Relaxed structures: Cmcm ScGe2(010) on I41/amd TaBO4(110)

5 cells of ScGe2(010) on 3 of TaBO4(110), with [101] along [001]; the film is strained by +1.8% and −2.9% in the plane and +0.8% along its normal. The learned potential PET-MAD placed the film on the substrate, for up to three pairs of terminations. DFT then relaxed up to 6 Å on each side of the interface, with the rest of the substrate held and the rest of the film rigid, and the same atoms of each slab alone.

The interface (24 B, 40 Ge, 96 O, 20 Sc and 24 Ta atoms), relaxed in r2SCAN+rVV10:
204
Lattice="2.9092 4.6516 0 -12.6112 4.6516 0 0 0 46.08" pbc="T T F"
O -6.142 3.603 7.139
O -0.968 3.603 7.139
O -8.406 8.255 7.139
O -1.278 1.042 7.15
O -8.716 5.694 7.15
O -3.542 5.694 7.15
B -1.131 2.325 7.877
B -8.569 6.976 7.877
B -3.395 6.976 7.877
Ta -10.024 4.652 8.133
Ta -4.851 4.652 8.133
Ta 0.322 4.652 8.133
O -2.373 2.049 8.764
O -5.074 2.61 8.778
O 0.099 2.61 8.778
O -9.811 6.701 8.764
O -4.637 6.701 8.764
O -7.338 7.262 8.778
O -8.631 4.28 9.482
O -3.457 4.28 9.482
O 1.716 4.28 9.482
O -11.422 5.027 9.475
O -6.249 5.027 9.475
O -1.075 5.027 9.475
Ta -3.718 2.328 10.23
Ta 1.455 2.328 10.23
Ta -5.982 6.979 10.23
B -0.001 0.002 10.266
B -7.439 4.653 10.266
B -2.265 4.653 10.266
O -0.147 1.224 11.038
O -7.285 3.428 11.032
O -2.112 3.428 11.032
O -7.585 5.875 11.038
O -2.412 5.875 11.038
O -9.549 8.079 11.032
O -2.737 1.226 11.644
O -4.699 3.426 11.646
O 0.475 3.426 11.646
O -10.175 5.877 11.644
O -5.001 5.877 11.644
O -6.963 8.077 11.646
Ta -6.306 2.326 12.431
Ta -1.132 2.326 12.431
B -10.024 4.652 12.431
B -4.851 4.652 12.431
B 0.322 4.652 12.431
Ta -8.57 6.977 12.431
O -11.2 4.253 13.217
O -6.026 4.253 13.217
O -0.853 4.253 13.217
O -8.849 5.05 13.217
O -3.676 5.05 13.217
O 1.498 5.05 13.217
O -4.894 1.927 13.839
O 0.279 1.927 13.839
O -2.544 2.724 13.839
O -7.158 6.579 13.839
O -9.981 7.376 13.839
O -4.808 7.376 13.839
Ta 0 0 14.624
B -3.719 2.326 14.624
B 1.455 2.326 14.624
Ta -7.438 4.652 14.624
Ta -2.264 4.652 14.624
B -5.983 6.977 14.624
O -9.049 3.557 15.41
O -3.875 3.557 15.41
O 1.298 3.557 15.41
O -11 5.746 15.41
O -5.827 5.746 15.41
O -0.653 5.746 15.41
O -0.976 1.095 16.032
O -6.462 3.557 16.032
O -1.288 3.557 16.032
O -8.414 5.746 16.032
O -3.24 5.746 16.032
O -8.726 8.209 16.032
B -6.306 2.326 16.818
B -1.132 2.326 16.818
Ta -10.024 4.652 16.818
Ta -4.851 4.652 16.818
Ta 0.322 4.652 16.818
B -8.57 6.977 16.818
O -2.307 1.927 17.603
O -5.13 2.724 17.603
O 0.043 2.724 17.603
O -9.745 6.579 17.603
O -4.572 6.579 17.603
O -7.395 7.376 17.603
O -8.613 4.253 18.226
O -3.44 4.253 18.226
O 1.734 4.253 18.226
O -11.436 5.05 18.226
O -6.262 5.05 18.226
O -1.089 5.05 18.226
B 0 0 19.011
Ta -3.719 2.326 19.011
Ta 1.455 2.326 19.011
B -7.438 4.652 19.011
B -2.264 4.652 19.011
Ta -5.983 6.977 19.011
O -0.164 1.221 19.789
O -7.278 3.427 19.786
O -2.11 3.424 19.788
O -7.588 5.876 19.815
O -2.418 5.882 19.79
O -9.549 8.067 19.811
O -2.764 1.224 20.417
O -4.667 3.425 20.413
O 0.462 3.422 20.401
O -4.991 5.881 20.407
O -10.195 5.872 20.456
O -6.953 8.065 20.478
Ta -6.296 2.343 21.185
Ta -1.149 2.312 21.182
B 0.29 4.638 21.191
B -4.816 4.658 21.19
Ta -8.571 6.962 21.242
B -10.034 4.65 21.26
O -0.865 4.234 21.979
O -5.967 4.258 21.974
O 1.433 5.029 21.998
O -3.649 5.071 21.976
O -11.224 4.229 22.056
O -8.886 5.07 22.07
O 0.228 1.89 22.548
O -4.941 1.962 22.637
O -2.517 2.72 22.634
O -4.764 7.417 22.578
O -9.969 7.299 22.704
O -7.196 6.641 22.774
B 1.368 2.284 23.407
B -3.736 2.36 23.399
Ta 2.813 4.602 23.358
Ta -7.341 4.688 23.351
Ta -2.264 4.654 23.355
B -5.863 6.981 23.482
O -5.638 5.713 24.11
O -0.683 5.762 24.142
O 1.192 3.464 24.202
O -3.841 3.606 24.163
O -8.791 3.533 24.337
O -11.315 5.739 24.293
Sc -4.614 4.828 25.708
Sc 0.518 2.283 25.93
Sc -0.566 5.825 26.131
Sc -8.092 3.94 26.232
Sc -8.619 7.806 26.335
Ge -1.954 3.528 26.467
Ge -5.852 2.444 26.564
Ge 1.823 4.668 26.739
Ge -6.589 6.235 26.948
Ge -10.098 5.505 27.004
Ge -3.872 3.119 28.156
Ge -0.21 3.993 28.322
Ge -4.606 6.77 28.473
Ge -12.018 5.019 28.584
Ge -8.315 5.882 28.721
Sc -2.397 5.399 29.125
Sc -1.675 1.706 29.154
Sc -6.051 4.452 29.16
Sc -10.569 7.333 29.2
Sc -6.864 8.209 29.212
Ge 0.219 2.159 31.407
Ge -5.7 2.63 31.368
Ge -2.014 3.56 31.368
Ge -7.929 4.019 31.407
Ge 1.672 4.491 31.368
Ge -4.244 4.95 31.407
Ge -10.162 5.421 31.368
Ge -0.558 5.88 31.407
Ge -6.476 6.351 31.368
Ge -8.706 7.741 31.407
Sc -3.852 3.093 33.599
Sc -0.166 4.024 33.599
Sc -12.001 4.954 33.599
Sc -8.315 5.884 33.599
Sc -4.629 6.815 33.599
Ge -1.619 1.698 34.32
Ge -6.082 4.489 34.32
Ge -2.396 5.419 34.32
Ge -10.545 7.28 34.32
Ge -6.859 8.21 34.32
Ge 0.224 2.165 36.01
Ge -7.924 4.026 36.01
Ge -4.239 4.956 36.01
Ge -0.553 5.886 36.01
Ge -8.701 7.747 36.01
Sc -5.695 2.628 36.651
Sc -2.009 3.558 36.651
Sc 1.677 4.489 36.651
Sc -10.157 5.419 36.651
Sc -6.472 6.349 36.651
Ge -1.625 1.695 38.924
Ge -3.847 3.105 38.933
Ge -0.161 4.035 38.933
Ge -6.087 4.486 38.924
Ge -11.996 4.966 38.933
Ge -2.401 5.416 38.924
Ge -8.31 5.896 38.933
Ge -4.624 6.826 38.933
Ge -10.55 7.277 38.924
Ge -6.864 8.207 38.924

The strained slab of Cmcm ScGe2(010) alone (40 Ge and 20 Sc atoms), relaxed in r2SCAN+rVV10:
60
Lattice="2.9092 4.6516 0 -12.6112 4.6516 0 0 0 25.6" pbc="T T F"
Sc 0.187 2.111 6.54
Sc -7.962 3.971 6.539
Sc -4.276 4.902 6.54
Sc -0.59 5.832 6.539
Sc -8.739 7.693 6.539
Ge -2.045 3.506 6.847
Ge -10.193 5.367 6.849
Ge -6.507 6.297 6.848
Ge -5.73 2.576 6.851
Ge 1.641 4.437 6.851
Ge -3.887 3.042 8.678
Ge -0.203 3.971 8.678
Ge -12.036 4.902 8.678
Ge -8.35 5.832 8.677
Ge -4.665 6.762 8.678
Sc -1.656 1.646 9.322
Sc -6.119 4.437 9.322
Sc -2.433 5.368 9.322
Sc -10.582 7.228 9.322
Sc -6.896 8.158 9.322
Ge 0.186 2.108 11.549
Ge -5.732 2.579 11.511
Ge -2.046 3.509 11.511
Ge -7.962 3.968 11.549
Ge 1.639 4.44 11.511
Ge -4.276 4.899 11.549
Ge -10.195 5.37 11.511
Ge -0.59 5.829 11.549
Ge -6.509 6.3 11.511
Ge -8.739 7.69 11.549
Sc -3.885 3.042 13.742
Sc -0.199 3.973 13.742
Sc -12.033 4.903 13.742
Sc -8.348 5.833 13.742
Sc -4.662 6.763 13.742
Ge -1.652 1.647 14.462
Ge -6.115 4.438 14.462
Ge -2.429 5.368 14.462
Ge -10.577 7.229 14.462
Ge -6.891 8.159 14.462
Ge 0.191 2.114 16.153
Ge -7.957 3.975 16.153
Ge -4.271 4.905 16.153
Ge -0.585 5.835 16.153
Ge -8.734 7.696 16.153
Sc -5.727 2.577 16.793
Sc -2.042 3.507 16.793
Sc 1.644 4.438 16.793
Sc -10.19 5.368 16.793
Sc -6.504 6.298 16.793
Ge -1.657 1.644 19.066
Ge -3.88 3.054 19.076
Ge -0.194 3.984 19.076
Ge -6.12 4.435 19.066
Ge -12.028 4.915 19.076
Ge -2.434 5.365 19.066
Ge -8.343 5.845 19.076
Ge -4.657 6.775 19.076
Ge -10.583 7.226 19.066
Ge -6.897 8.156 19.066

The interface (24 B, 40 Ge, 96 O, 20 Sc and 24 Ta atoms), relaxed in r2SCAN+rVV10:
204
Lattice="2.9092 4.6516 0 -12.6112 4.6516 0 0 0 44.8" pbc="T T F"
O -1.278 1.042 6.744
O -6.142 3.603 6.733
O -0.968 3.603 6.733
O -8.716 5.694 6.744
O -3.542 5.694 6.744
O -8.406 8.255 6.733
B -1.131 2.325 7.471
B -8.569 6.976 7.471
B -3.395 6.976 7.471
Ta -10.024 4.652 7.727
Ta -4.851 4.652 7.727
Ta 0.322 4.652 7.727
O -2.373 2.049 8.358
O -5.074 2.61 8.372
O 0.099 2.61 8.372
O -9.811 6.701 8.358
O -4.637 6.701 8.358
O -7.338 7.262 8.372
O -8.631 4.28 9.075
O -3.457 4.28 9.075
O 1.716 4.28 9.075
O -11.422 5.027 9.069
O -6.249 5.027 9.069
O -1.075 5.027 9.069
Ta -3.718 2.328 9.824
Ta 1.455 2.328 9.824
Ta -5.982 6.979 9.824
B -0.001 0.002 9.86
B -7.439 4.653 9.86
B -2.265 4.653 9.86
O -0.147 1.224 10.632
O -7.285 3.428 10.626
O -2.112 3.428 10.626
O -7.585 5.875 10.632
O -2.412 5.875 10.632
O -9.549 8.079 10.626
O -2.737 1.226 11.238
O -4.699 3.426 11.24
O 0.475 3.426 11.24
O -10.175 5.877 11.238
O -5.001 5.877 11.238
O -6.963 8.077 11.24
Ta -6.306 2.326 12.025
Ta -1.132 2.326 12.025
B -10.024 4.652 12.025
B -4.851 4.652 12.025
B 0.322 4.652 12.025
Ta -8.57 6.977 12.025
O -11.2 4.253 12.811
O -6.026 4.253 12.811
O -0.853 4.253 12.811
O -8.849 5.05 12.811
O -3.676 5.05 12.811
O 1.498 5.05 12.811
O -4.894 1.927 13.433
O 0.279 1.927 13.433
O -2.544 2.724 13.433
O -7.158 6.579 13.433
O -9.981 7.376 13.433
O -4.808 7.376 13.433
Ta 0 0 14.219
B -3.719 2.326 14.219
B 1.455 2.326 14.219
Ta -7.438 4.652 14.219
Ta -2.264 4.652 14.219
B -5.983 6.977 14.219
O -9.049 3.557 15.004
O -3.875 3.557 15.004
O 1.298 3.557 15.004
O -11 5.746 15.004
O -5.827 5.746 15.004
O -0.653 5.746 15.004
O -0.976 1.095 15.626
O -6.462 3.557 15.626
O -1.288 3.557 15.626
O -8.414 5.746 15.626
O -3.24 5.746 15.626
O -8.726 8.209 15.626
B -6.306 2.326 16.412
B -1.132 2.326 16.412
Ta -10.024 4.652 16.412
Ta -4.851 4.652 16.412
Ta 0.322 4.652 16.412
B -8.57 6.977 16.412
O -2.307 1.927 17.197
O -5.13 2.724 17.197
O 0.043 2.724 17.197
O -9.745 6.579 17.197
O -4.572 6.579 17.197
O -7.395 7.376 17.197
O -8.613 4.253 17.82
O -3.44 4.253 17.82
O 1.734 4.253 17.82
O -11.436 5.05 17.82
O -6.262 5.05 17.82
O -1.089 5.05 17.82
B 0 0 18.605
Ta -3.719 2.326 18.605
Ta 1.455 2.326 18.605
B -7.438 4.652 18.605
B -2.264 4.652 18.605
Ta -5.983 6.977 18.605
O -0.159 1.221 19.383
O -7.283 3.434 19.375
O -2.106 3.427 19.398
O -7.599 5.882 19.402
O -2.425 5.891 19.363
O -9.547 8.068 19.406
O -2.75 1.22 20.022
O -4.698 3.443 19.977
O 0.481 3.417 20.015
O -5.03 5.892 19.992
O -10.193 5.881 20.071
O -6.948 8.059 20.065
Ta -6.316 2.348 20.749
Ta -1.119 2.305 20.788
B 0.328 4.643 20.809
B -4.854 4.663 20.773
Ta -8.566 6.963 20.846
B -10.02 4.64 20.868
O -3.671 5.088 21.506
O -0.811 4.22 21.625
O -5.99 4.254 21.584
O 1.477 5.035 21.603
O -11.18 4.208 21.661
O -8.855 5.06 21.656
O -4.9 1.927 22.098
O 0.269 1.864 22.191
O -2.481 2.708 22.195
O -4.774 7.386 22.179
O -7.145 6.527 22.311
O -9.99 7.386 22.308
B -3.768 2.44 22.891
Ta -2.286 4.671 22.883
B 1.396 2.304 23.012
Ta -7.354 4.612 23.031
Ta 2.849 4.637 23.032
B -5.903 6.94 23.006
O -3.918 3.685 23.536
O -8.992 3.485 23.804
O 1.079 3.491 23.79
O -11.017 5.754 23.807
O -5.619 5.752 23.783
O -0.807 5.944 23.811
Ge -1.117 1.123 25.345
Ge -6.15 3.32 25.255
Ge -4.517 5.78 25.439
Ge -2.228 4.257 25.541
Ge -3.645 1.954 25.59
Ge 0.252 3.286 25.553
Ge -7.874 5.354 25.619
Ge -10.378 5.881 25.633
Ge -6.656 7.938 25.638
Ge -9.146 8.373 25.575
Sc -4.194 3.923 27.537
Sc 0.391 1.212 27.731
Sc -7.73 3.107 27.708
Sc -0.328 4.942 27.682
Sc -8.506 6.837 27.843
Ge -1.848 2.636 28.473
Ge 1.842 3.539 28.496
Ge -9.975 4.495 28.501
Ge -6.279 5.414 28.489
Ge -2.642 6.267 28.469
Ge -3.683 2.146 30.151
Ge 0.003 3.077 30.151
Ge -8.145 4.937 30.151
Ge -4.459 5.868 30.151
Ge -8.922 8.659 30.151
Sc -1.453 0.75 30.874
Sc -5.916 3.542 30.874
Sc -2.23 4.472 30.874
Sc -10.378 6.332 30.874
Sc -6.692 7.263 30.874
Ge 0.387 1.21 33.105
Ge -1.845 2.612 33.066
Ge -7.761 3.071 33.105
Ge 1.84 3.542 33.066
Ge -4.075 4.001 33.105
Ge -9.994 4.472 33.066
Ge -0.389 4.931 33.105
Ge -6.308 5.403 33.066
Ge -2.622 6.333 33.066
Ge -8.538 6.792 33.105
Sc -3.685 2.143 35.265
Sc 0.001 3.073 35.265
Sc -8.147 4.934 35.265
Sc -4.461 5.864 35.265
Sc -8.924 8.655 35.265
Ge -1.451 0.748 36.003
Ge -5.913 3.539 36.003
Ge -2.228 4.469 36.003
Ge -10.376 6.33 36.003
Ge -6.69 7.26 36.003
Ge 0.392 1.215 37.82
Ge -7.756 3.076 37.82
Ge -4.071 4.006 37.82
Ge -0.385 4.936 37.82
Ge -8.533 6.797 37.82
Sc -1.838 2.609 38.085
Sc 1.848 3.539 38.085
Sc -9.987 4.47 38.085
Sc -6.301 5.4 38.085
Sc -2.615 6.33 38.085

The strained slab of Cmcm ScGe2(010) alone (40 Ge and 20 Sc atoms), relaxed in r2SCAN+rVV10:
60
Lattice="2.9092 4.6516 0 -12.6112 4.6516 0 0 0 25.6" pbc="T T F"
Ge 0.03 3.058 6.443
Ge -8.119 4.923 6.447
Ge -4.432 5.844 6.449
Ge -1.438 0.698 6.493
Ge -3.656 2.131 6.453
Ge -5.896 3.49 6.495
Ge -2.22 4.418 6.497
Ge -10.361 6.281 6.497
Ge -6.683 7.21 6.495
Ge -8.895 8.637 6.454
Sc 0.4 1.19 8.737
Sc -7.749 3.051 8.734
Sc -4.063 3.981 8.745
Sc -0.378 4.911 8.736
Sc -8.526 6.772 8.744
Ge -1.832 2.585 9.436
Ge 1.854 3.516 9.436
Ge -9.98 4.445 9.435
Ge -6.295 5.376 9.436
Ge -2.609 6.306 9.435
Ge -3.673 2.119 11.138
Ge 0.013 3.049 11.138
Ge -8.136 4.91 11.138
Ge -4.45 5.84 11.138
Ge -8.913 8.631 11.138
Sc -1.444 0.723 11.86
Sc -5.906 3.514 11.86
Sc -2.22 4.444 11.86
Sc -10.369 6.305 11.86
Sc -6.683 7.235 11.86
Ge 0.397 1.183 14.091
Ge -1.836 2.584 14.052
Ge -7.752 3.043 14.091
Ge 1.85 3.514 14.052
Ge -4.066 3.974 14.091
Ge -9.985 4.445 14.052
Ge -0.38 4.904 14.091
Ge -6.299 5.375 14.052
Ge -2.613 6.306 14.052
Ge -8.528 6.764 14.091
Sc -3.675 2.115 16.251
Sc 0.011 3.046 16.251
Sc -8.138 4.906 16.251
Sc -4.452 5.837 16.251
Sc -8.915 8.627 16.251
Ge -1.441 0.72 16.989
Ge -5.904 3.511 16.989
Ge -2.218 4.442 16.989
Ge -10.367 6.302 16.989
Ge -6.681 7.233 16.989
Ge 0.402 1.187 18.806
Ge -7.747 3.048 18.806
Ge -4.061 3.978 18.806
Ge -0.375 4.909 18.806
Ge -8.524 6.769 18.806
Sc -1.829 2.581 19.071
Sc 1.857 3.512 19.071
Sc -9.977 4.442 19.071
Sc -6.291 5.372 19.071
Sc -2.606 6.303 19.071
